Relaxed structures from a DFT study of Si2H6 adsorbed on Si-terminated tetragonal MoSi2(112)

They can include metastable forms and reference structures, such as a clean host or a free molecule. Learned potentials proposed many of the starting structures, and made any amorphous part.

A slab (H6Mo24Si62), relaxed in rev-vdW-DF2 with the first 48 atoms held:
92
Lattice="12.8556 0 0 -3.222 9.6417 0 0 0 25" pbc="T T F"
Si 3.178 3.18 6
Si 9.606 3.18 6
Si -0.039 6.394 6
Si 6.389 6.394 6
Si 3.172 9.608 6
Si 9.6 9.608 6
Si 5.609 2.397 6.673
Si 12.036 2.397 6.673
Si 2.392 5.611 6.673
Si 8.82 5.611 6.673
Si -0.825 8.825 6.673
Si 5.603 8.825 6.673
Mo 1.581 1.583 7.321
Mo 8.009 1.583 7.321
Mo 4.793 4.797 7.321
Mo 11.22 4.797 7.321
Mo 1.576 8.011 7.321
Mo 8.004 8.011 7.321
Si 3.982 0.769 7.968
Si 10.41 0.769 7.968
Si 0.765 3.983 7.968
Si 7.193 3.983 7.968
Si 3.977 7.197 7.968
Si 10.404 7.197 7.968
Si 3.196 3.199 8.641
Si 9.624 3.199 8.641
Si -0.02 6.413 8.641
Si 6.407 6.413 8.641
Si 3.191 9.627 8.641
Si 9.619 9.627 8.641
Mo 5.597 2.385 9.289
Mo 12.024 2.385 9.289
Mo 2.38 5.599 9.289
Mo 8.808 5.599 9.289
Mo -0.836 8.813 9.289
Mo 5.591 8.813 9.289
Si 1.57 1.571 9.937
Si 7.997 1.571 9.937
Si 4.781 4.785 9.937
Si 11.209 4.785 9.937
Si 1.564 7.999 9.937
Si 7.992 7.999 9.937
Si 4 0.787 10.609
Si 10.428 0.787 10.609
Si 0.784 4.001 10.609
Si 7.212 4.001 10.609
Si 3.995 7.215 10.609
Si 10.423 7.215 10.609
Mo 3.189 3.189 11.263
Mo 9.616 3.189 11.261
Mo -0.026 6.403 11.267
Mo 6.399 6.403 11.262
Mo 3.182 9.616 11.262
Mo 9.611 9.617 11.263
Si 5.609 2.405 11.85
Si 8.817 5.619 11.848
Si -0.829 8.837 11.836
Si 5.604 8.831 11.848
Si 12.037 2.402 11.852
Si 2.393 5.615 11.852
Si 1.59 1.571 12.736
Si 8.019 1.57 12.73
Si 4.805 4.785 12.729
Si 11.229 4.781 12.724
Si 1.594 7.997 12.719
Si 8.013 7.998 12.736
Mo 4.027 0.809 13.166
Mo 10.452 0.81 13.166
Mo 0.808 4.02 13.17
Mo 7.236 4.022 13.17
Mo -2.409 7.234 13.162
Mo 4.019 7.236 13.168
Si 3.222 3.148 13.862
Si 9.649 3.148 13.86
Si -0.001 6.349 13.868
Si 6.435 6.367 13.86
Si 3.215 9.579 13.861
Si 9.645 9.576 13.859
Si -0.611 2.301 14.333
Si 5.825 2.301 14.327
Si 2.615 5.51 14.329
Si 9.048 5.51 14.321
Si -0.577 8.705 14.294
Si 5.811 8.737 14.323
H 7.982 8.119 16.273
H -1.117 8.572 16.817
H 0.816 0.952 17.157
Si 8.688 7.945 17.579
Si -2.187 9.204 17.664
H 8.994 6.496 17.779
H 7.775 8.399 18.673
H -1.677 9.277 19.067

A slab (H6Mo24Si62), relaxed in rev-vdW-DF2 with the first 48 atoms held:
92
Lattice="12.8556 0 0 -3.222 9.6417 0 0 0 25" pbc="T T F"
Si 3.178 3.18 6
Si 9.606 3.18 6
Si -0.039 6.394 6
Si 6.389 6.394 6
Si 3.172 9.608 6
Si 9.6 9.608 6
Si 5.609 2.397 6.673
Si 12.036 2.397 6.673
Si 2.392 5.611 6.673
Si 8.82 5.611 6.673
Si -0.825 8.825 6.673
Si 5.603 8.825 6.673
Mo 1.581 1.583 7.321
Mo 8.009 1.583 7.321
Mo 4.793 4.797 7.321
Mo 11.22 4.797 7.321
Mo 1.576 8.011 7.321
Mo 8.004 8.011 7.321
Si 3.982 0.769 7.968
Si 10.41 0.769 7.968
Si 0.765 3.983 7.968
Si 7.193 3.983 7.968
Si 3.977 7.197 7.968
Si 10.404 7.197 7.968
Si 3.196 3.199 8.641
Si 9.624 3.199 8.641
Si -0.02 6.413 8.641
Si 6.407 6.413 8.641
Si 3.191 9.627 8.641
Si 9.619 9.627 8.641
Mo 5.597 2.385 9.289
Mo 12.024 2.385 9.289
Mo 2.38 5.599 9.289
Mo 8.808 5.599 9.289
Mo -0.836 8.813 9.289
Mo 5.591 8.813 9.289
Si 1.57 1.571 9.937
Si 7.997 1.571 9.937
Si 4.781 4.785 9.937
Si 11.209 4.785 9.937
Si 1.564 7.999 9.937
Si 7.992 7.999 9.937
Si 4 0.787 10.609
Si 10.428 0.787 10.609
Si 0.784 4.001 10.609
Si 7.212 4.001 10.609
Si 3.995 7.215 10.609
Si 10.423 7.215 10.609
Mo 3.189 3.189 11.262
Mo 9.617 3.189 11.264
Mo -0.027 6.403 11.263
Mo 6.399 6.403 11.263
Mo 3.183 9.617 11.262
Mo 9.611 9.618 11.263
Si 8.818 5.619 11.843
Si -0.825 8.833 11.845
Si 5.608 2.404 11.85
Si 12.037 2.403 11.853
Si 2.393 5.616 11.852
Si 5.604 8.831 11.852
Si 1.591 1.572 12.73
Si 8.019 1.57 12.73
Si 4.802 4.785 12.731
Si 11.232 4.784 12.729
Si 1.589 7.999 12.726
Si 8.014 8 12.735
Mo 4.025 0.808 13.168
Mo 10.453 0.809 13.167
Mo 0.808 4.021 13.169
Mo 7.235 4.021 13.166
Mo -2.408 7.237 13.16
Mo 4.019 7.236 13.168
Si 9.649 3.148 13.864
Si 3.222 3.152 13.859
Si 0.003 6.363 13.86
Si 6.433 6.365 13.861
Si 3.216 9.58 13.86
Si 9.644 9.579 13.862
Si -0.611 2.305 14.335
Si 5.821 2.305 14.328
Si 2.603 5.518 14.332
Si 9.035 5.514 14.307
Si -0.611 8.726 14.314
Si 5.813 8.734 14.331
H 8.521 8.356 16.417
H -1.406 5.627 16.716
H -0.928 7.974 17.077
H 8.003 6.127 17.231
Si 8.823 7.353 17.485
Si -1.744 6.812 17.564
H 8.409 7.931 18.801
H -1.342 6.517 18.973

A slab (H6Mo24Si62), relaxed in rev-vdW-DF2 with the first 48 atoms held:
92
Lattice="12.8556 0 0 -3.222 9.6417 0 0 0 25" pbc="T T F"
Si 3.178 3.18 6
Si 9.606 3.18 6
Si -0.039 6.394 6
Si 6.389 6.394 6
Si 3.172 9.608 6
Si 9.6 9.608 6
Si 5.609 2.397 6.673
Si 12.036 2.397 6.673
Si 2.392 5.611 6.673
Si 8.82 5.611 6.673
Si -0.825 8.825 6.673
Si 5.603 8.825 6.673
Mo 1.581 1.583 7.321
Mo 8.009 1.583 7.321
Mo 4.793 4.797 7.321
Mo 11.22 4.797 7.321
Mo 1.576 8.011 7.321
Mo 8.004 8.011 7.321
Si 3.982 0.769 7.968
Si 10.41 0.769 7.968
Si 0.765 3.983 7.968
Si 7.193 3.983 7.968
Si 3.977 7.197 7.968
Si 10.404 7.197 7.968
Si 3.196 3.199 8.641
Si 9.624 3.199 8.641
Si -0.02 6.413 8.641
Si 6.407 6.413 8.641
Si 3.191 9.627 8.641
Si 9.619 9.627 8.641
Mo 5.597 2.385 9.289
Mo 12.024 2.385 9.289
Mo 2.38 5.599 9.289
Mo 8.808 5.599 9.289
Mo -0.836 8.813 9.289
Mo 5.591 8.813 9.289
Si 1.57 1.571 9.937
Si 7.997 1.571 9.937
Si 4.781 4.785 9.937
Si 11.209 4.785 9.937
Si 1.564 7.999 9.937
Si 7.992 7.999 9.937
Si 4 0.787 10.609
Si 10.428 0.787 10.609
Si 0.784 4.001 10.609
Si 7.212 4.001 10.609
Si 3.995 7.215 10.609
Si 10.423 7.215 10.609
Mo 3.189 3.189 11.262
Mo 9.617 3.189 11.263
Mo -0.027 6.403 11.262
Mo 6.399 6.403 11.263
Mo 3.183 9.617 11.262
Mo 9.611 9.618 11.26
Si 8.819 5.619 11.842
Si 5.608 2.404 11.851
Si 12.038 2.403 11.853
Si 2.392 5.617 11.852
Si -0.824 8.832 11.85
Si 5.604 8.831 11.851
Si 1.591 1.572 12.732
Si 8.019 1.571 12.729
Si 4.802 4.785 12.732
Si 11.233 4.785 12.73
Si 1.586 7.999 12.73
Si 8.014 8 12.734
Mo 4.024 0.808 13.168
Mo 10.453 0.808 13.167
Mo 0.807 4.022 13.168
Mo 7.235 4.022 13.166
Mo -2.408 7.237 13.159
Mo 4.019 7.236 13.168
Si 9.648 3.148 13.862
Si 3.222 3.153 13.859
Si 0.004 6.366 13.861
Si 6.433 6.366 13.863
Si 3.216 9.58 13.86
Si 9.644 9.58 13.856
Si -0.613 2.307 14.335
Si 5.821 2.304 14.328
Si 2.599 5.521 14.331
Si 9.033 5.516 14.304
Si -0.618 8.732 14.327
Si 5.813 8.734 14.33
H 8.296 7.953 16.491
H -1.225 5.754 16.602
H -2.474 9.005 17.152
H 9.529 4.732 17.26
Si 9.404 7.924 17.495
Si 10.492 5.837 17.568
H 8.826 8.222 18.841
H -1.827 5.612 18.947

A slab (H6Mo24Si62), relaxed in rev-vdW-DF2 with the first 48 atoms held:
92
Lattice="12.8556 0 0 -3.222 9.6417 0 0 0 25" pbc="T T F"
Si 3.178 3.18 6
Si 9.606 3.18 6
Si -0.039 6.394 6
Si 6.389 6.394 6
Si 3.172 9.608 6
Si 9.6 9.608 6
Si 5.609 2.397 6.673
Si 12.036 2.397 6.673
Si 2.392 5.611 6.673
Si 8.82 5.611 6.673
Si -0.825 8.825 6.673
Si 5.603 8.825 6.673
Mo 1.581 1.583 7.321
Mo 8.009 1.583 7.321
Mo 4.793 4.797 7.321
Mo 11.22 4.797 7.321
Mo 1.576 8.011 7.321
Mo 8.004 8.011 7.321
Si 3.982 0.769 7.968
Si 10.41 0.769 7.968
Si 0.765 3.983 7.968
Si 7.193 3.983 7.968
Si 3.977 7.197 7.968
Si 10.404 7.197 7.968
Si 3.196 3.199 8.641
Si 9.624 3.199 8.641
Si -0.02 6.413 8.641
Si 6.407 6.413 8.641
Si 3.191 9.627 8.641
Si 9.619 9.627 8.641
Mo 5.597 2.385 9.289
Mo 12.024 2.385 9.289
Mo 2.38 5.599 9.289
Mo 8.808 5.599 9.289
Mo -0.836 8.813 9.289
Mo 5.591 8.813 9.289
Si 1.57 1.571 9.937
Si 7.997 1.571 9.937
Si 4.781 4.785 9.937
Si 11.209 4.785 9.937
Si 1.564 7.999 9.937
Si 7.992 7.999 9.937
Si 4 0.787 10.609
Si 10.428 0.787 10.609
Si 0.784 4.001 10.609
Si 7.212 4.001 10.609
Si 3.995 7.215 10.609
Si 10.423 7.215 10.609
Mo 3.189 3.189 11.262
Mo 9.616 3.189 11.263
Mo -0.028 6.404 11.26
Mo 6.4 6.403 11.262
Mo 3.183 9.617 11.262
Mo 9.611 9.617 11.263
Si 12.035 2.405 11.842
Si 5.609 2.403 11.852
Si 2.393 5.619 11.85
Si 8.82 5.617 11.851
Si -0.823 8.831 11.853
Si 5.603 8.832 11.851
Si 1.594 1.571 12.73
Si 8.019 1.572 12.732
Si 4.803 4.785 12.73
Si 11.23 4.786 12.734
Si 1.586 8 12.732
Si 8.014 7.999 12.729
Mo 4.024 0.808 13.168
Mo 10.452 0.808 13.166
Mo 0.809 4.024 13.159
Mo 7.236 4.022 13.168
Mo -2.408 7.236 13.167
Mo 4.019 7.236 13.168
Si 3.22 3.152 13.861
Si 9.649 3.152 13.863
Si 0.005 6.367 13.856
Si 6.432 6.366 13.86
Si 3.216 9.581 13.859
Si 9.643 9.576 13.862
Si -0.606 2.301 14.304
Si 5.815 2.308 14.331
Si 2.598 5.519 14.327
Si 9.03 5.52 14.33
Si -0.619 8.735 14.335
Si 5.815 8.732 14.328
H -1.326 4.745 16.489
H 2.014 2.556 16.595
H 0.755 5.803 17.153
H -0.083 1.527 17.256
Si -0.218 4.718 17.494
Si 0.877 2.635 17.563
H -0.797 5.012 18.841
H 1.418 2.41 18.94

A slab (H6Mo24Si62), relaxed in rev-vdW-DF2 with the first 48 atoms held:
92
Lattice="12.8556 0 0 -3.222 9.6417 0 0 0 25" pbc="T T F"
Si 3.178 3.18 6
Si 9.606 3.18 6
Si -0.039 6.394 6
Si 6.389 6.394 6
Si 3.172 9.608 6
Si 9.6 9.608 6
Si 5.609 2.397 6.673
Si 12.036 2.397 6.673
Si 2.392 5.611 6.673
Si 8.82 5.611 6.673
Si -0.825 8.825 6.673
Si 5.603 8.825 6.673
Mo 1.581 1.583 7.321
Mo 8.009 1.583 7.321
Mo 4.793 4.797 7.321
Mo 11.22 4.797 7.321
Mo 1.576 8.011 7.321
Mo 8.004 8.011 7.321
Si 3.982 0.769 7.968
Si 10.41 0.769 7.968
Si 0.765 3.983 7.968
Si 7.193 3.983 7.968
Si 3.977 7.197 7.968
Si 10.404 7.197 7.968
Si 3.196 3.199 8.641
Si 9.624 3.199 8.641
Si -0.02 6.413 8.641
Si 6.407 6.413 8.641
Si 3.191 9.627 8.641
Si 9.619 9.627 8.641
Mo 5.597 2.385 9.289
Mo 12.024 2.385 9.289
Mo 2.38 5.599 9.289
Mo 8.808 5.599 9.289
Mo -0.836 8.813 9.289
Mo 5.591 8.813 9.289
Si 1.57 1.571 9.937
Si 7.997 1.571 9.937
Si 4.781 4.785 9.937
Si 11.209 4.785 9.937
Si 1.564 7.999 9.937
Si 7.992 7.999 9.937
Si 4 0.787 10.609
Si 10.428 0.787 10.609
Si 0.784 4.001 10.609
Si 7.212 4.001 10.609
Si 3.995 7.215 10.609
Si 10.423 7.215 10.609
Mo 3.188 3.19 11.263
Mo 9.616 3.189 11.262
Mo -0.028 6.403 11.264
Mo 6.4 6.403 11.262
Mo 3.184 9.617 11.263
Mo 9.61 9.617 11.263
Si 5.608 2.405 11.845
Si -0.827 8.833 11.843
Si 12.037 2.403 11.852
Si 2.393 5.617 11.853
Si 8.82 5.617 11.85
Si 5.604 8.83 11.852
Si 1.591 1.572 12.735
Si 8.022 1.571 12.727
Si 4.802 4.786 12.73
Si 11.23 4.784 12.73
Si 1.588 7.998 12.729
Si 8.013 7.999 12.731
Mo 4.025 0.809 13.16
Mo 10.452 0.808 13.168
Mo 0.808 4.022 13.167
Mo 7.236 4.022 13.168
Mo -2.41 7.235 13.166
Mo 4.019 7.235 13.169
Si 3.222 3.151 13.862
Si 9.649 3.152 13.86
Si 0.004 6.362 13.864
Si 6.433 6.365 13.859
Si 3.214 9.577 13.86
Si 9.644 9.579 13.861
Si -0.609 2.307 14.331
Si 5.822 2.299 14.314
Si 2.6 5.519 14.335
Si 9.032 5.519 14.328
Si -0.61 8.728 14.307
Si 5.814 8.732 14.332
H 2.095 1.918 16.424
H 1.811 8.841 16.718
H 5.502 1.548 17.079
H -1.637 9.327 17.232
Si 2.401 0.915 17.489
Si 4.692 0.382 17.566
H 1.984 1.486 18.808
H 5.095 0.089 18.975
